Relaxed structures: I4/mcm Mo2B(101) on I4/mcm W2B(101)

1 cell of Mo2B(101) on 1 of W2B(101), with [1-1-1] along [1-1-1]; the film is strained by +0.1% and +0.1% in the plane and +0.0% along its normal. The learned potential PET-MAD placed the film on the substrate, for up to three pairs of terminations. DFT then relaxed up to 6 Å on each side of the interface, with the rest of the substrate held and the rest of the film rigid, and the same atoms of each slab alone.

The interface (14 B, 14 Mo and 14 W atoms), relaxed in r2SCAN+rVV10:
42
Lattice="4.5831 0 0 1.2325 4.4143 0 0 0 38.4" pbc="T T F"
W 2.284 3.907 7.386
B 2.123 1.625 7.496
W 4.453 2.154 7.783
W 3.218 0.12 8.937
B 0.925 0.745 9.362
W 2.095 2.783 9.619
W 4.359 2.146 10.836
B 5.513 4.199 11.111
W 2.006 0.35 11.406
W 2.022 2.719 12.633
B 4.314 3.274 12.921
W 4.232 0.918 13.209
W 1.927 0.276 14.432
B 3.058 2.325 14.766
W 5.362 2.906 15.013
W 4.163 0.85 16.263
B 1.893 1.439 16.485
W 3.009 3.492 16.835
W 5.29 2.815 18.047
B 0.587 0.451 18.409
W 2.9 1.058 18.623
Mo 2.955 3.406 19.875
B 5.277 4.01 20.06
Mo 0.558 1.639 20.452
Mo 2.836 0.95 21.641
B 3.926 2.995 22.023
Mo 1.667 3.603 22.221
Mo 0.488 1.538 23.461
B 2.809 2.142 23.673
Mo 3.925 4.178 24.041
Mo 1.61 3.529 25.254
B 1.53 1.171 25.547
Mo 3.82 1.733 25.833
Mo 3.85 4.08 27.056
B 0.372 0.28 27.263
Mo 1.466 2.326 27.646
Mo 3.721 1.583 28.813
B 4.791 3.603 29.239
Mo 2.55 4.317 29.448
Mo 1.427 2.222 30.623
B 3.811 2.868 30.759
Mo 3.564 0.557 31.061

The slab of I4/mcm W2B(101) alone (7 B and 14 W atoms), relaxed in r2SCAN+rVV10:
21
Lattice="4.5831 0 0 1.2325 4.4143 0 0 0 25.6" pbc="T T F"
W 2.284 3.907 7.265
B 2.123 1.625 7.375
W 4.453 2.154 7.662
W 3.218 0.12 8.815
B 0.925 0.745 9.24
W 2.095 2.783 9.498
W 4.359 2.146 10.714
B 5.513 4.199 10.989
W 2.006 0.35 11.285
W 2.022 2.719 12.512
B 4.314 3.274 12.8
W 4.232 0.918 13.088
W 1.929 0.267 14.311
B 3.065 2.337 14.647
W 5.366 2.906 14.899
W 4.149 0.849 16.103
B 1.882 1.454 16.331
W 3.045 3.499 16.789
W 5.344 2.782 17.904
B 0.589 0.47 18.27
W 2.968 1.048 18.317

The strained slab of I4/mcm Mo2B(101) alone (7 B and 14 Mo atoms), relaxed in r2SCAN+rVV10:
21
Lattice="4.5831 0 0 1.2325 4.4143 0 0 0 25.6" pbc="T T F"
Mo 2.813 3.41 7.278
B 5.087 3.847 7.551
Mo 0.508 1.571 7.749
Mo 2.797 1.021 8.868
B 4.081 3.098 9.136
Mo 1.741 3.596 9.518
Mo 0.453 1.564 10.696
B 2.736 2.084 11.034
Mo 3.921 4.166 11.278
Mo 1.615 3.543 12.511
B 1.535 1.185 12.803
Mo 3.825 1.747 13.09
Mo 3.855 4.094 14.313
B 0.378 0.294 14.52
Mo 1.471 2.34 14.902
Mo 3.726 1.597 16.069
B 4.796 3.617 16.495
Mo 2.556 4.332 16.704
Mo 1.432 2.236 17.88
B 3.816 2.882 18.016
Mo 3.569 0.571 18.318
